Relaxed surfaces of Cr (Im-3m)

Miller indices refer to the conventional cell with roughly a = 2.9 Å. A slab's termination, or an adsorbate's site, needn't be the most stable one. Unless it was free, the lattice is the bulk crystal's, which may come from another functional.

A (110) slab (Cr10), relaxed in RPBE:
10
Lattice="2.9059 0 0 0 4.1096 0 0 0 22.4992" pbc="T T F"
Cr 1.453 0 7.164
Cr 0 2.055 7.164
Cr 0 0 9.192
Cr 1.453 2.055 9.192
Cr 1.453 0 11.25
Cr 0 2.055 11.25
Cr 0 0 13.307
Cr 1.453 2.055 13.307
Cr 1.453 0 15.335
Cr 0 2.055 15.335

A (110) slab with N added as an adsorbate (Cr40N, net moment 0.5 μB), relaxed in RPBE with the first 24 atoms held:
41
Lattice="5.8119 4.1096 0 -5.8119 4.1096 0 0 0 22.4992" pbc="T T F"
Cr -2.906 2.055 5.914
Cr 0 2.055 5.914
Cr 2.906 2.055 5.914
Cr -4.359 4.11 5.914
Cr -1.453 4.11 5.914
Cr 1.453 4.11 5.914
Cr 4.359 4.11 5.914
Cr 0 6.164 5.914
Cr 0 0 7.942
Cr -1.453 2.055 7.942
Cr 1.453 2.055 7.942
Cr -2.906 4.11 7.942
Cr 0 4.11 7.942
Cr 2.906 4.11 7.942
Cr -1.453 6.164 7.942
Cr 1.453 6.164 7.942
Cr -2.906 2.055 10
Cr 0 2.055 10
Cr 2.906 2.055 10
Cr -4.359 4.11 10
Cr -1.453 4.11 10
Cr 1.453 4.11 10
Cr 4.359 4.11 10
Cr 0 6.164 10
Cr 0 0 12.026
Cr -2.882 4.11 12.032
Cr 2.882 4.11 12.032
Cr -1.457 2.047 12.067
Cr 1.457 2.047 12.067
Cr 0 4.11 12.091
Cr -1.457 6.172 12.067
Cr 1.457 6.172 12.067
Cr -2.906 2.055 14.062
Cr 2.906 2.055 14.062
Cr -4.323 4.11 14.067
Cr -1.436 4.111 14.076
Cr 1.436 4.111 14.076
Cr 4.323 4.11 14.067
Cr 0 2.014 14.157
Cr 0 6.206 14.157
N 0 8.217 15.109

A (110) slab (Cr40), relaxed in RPBE with the first 24 atoms held:
40
Lattice="5.8119 4.1096 0 -5.8119 4.1096 0 0 0 22.4992" pbc="T T F"
Cr -2.906 2.055 5.914
Cr 0 2.055 5.914
Cr 2.906 2.055 5.914
Cr -4.359 4.11 5.914
Cr -1.453 4.11 5.914
Cr 1.453 4.11 5.914
Cr 4.359 4.11 5.914
Cr 0 6.164 5.914
Cr 0 0 7.942
Cr -1.453 2.055 7.942
Cr 1.453 2.055 7.942
Cr -2.906 4.11 7.942
Cr 0 4.11 7.942
Cr 2.906 4.11 7.942
Cr -1.453 6.164 7.942
Cr 1.453 6.164 7.942
Cr -2.906 2.055 10
Cr 0 2.055 10
Cr 2.906 2.055 10
Cr -4.359 4.11 10
Cr -1.453 4.11 10
Cr 1.453 4.11 10
Cr 4.359 4.11 10
Cr 0 6.164 10
Cr 0 0 12.055
Cr -1.452 2.054 12.057
Cr 1.452 2.054 12.057
Cr -2.904 4.11 12.054
Cr 0 4.11 12.056
Cr 2.904 4.11 12.054
Cr -1.452 6.165 12.057
Cr 1.452 6.165 12.057
Cr -2.906 2.055 14.079
Cr 0 2.052 14.082
Cr 2.906 2.055 14.079
Cr -4.356 4.11 14.077
Cr -1.452 4.111 14.082
Cr 1.452 4.111 14.082
Cr 4.356 4.11 14.077
Cr 0 6.169 14.082
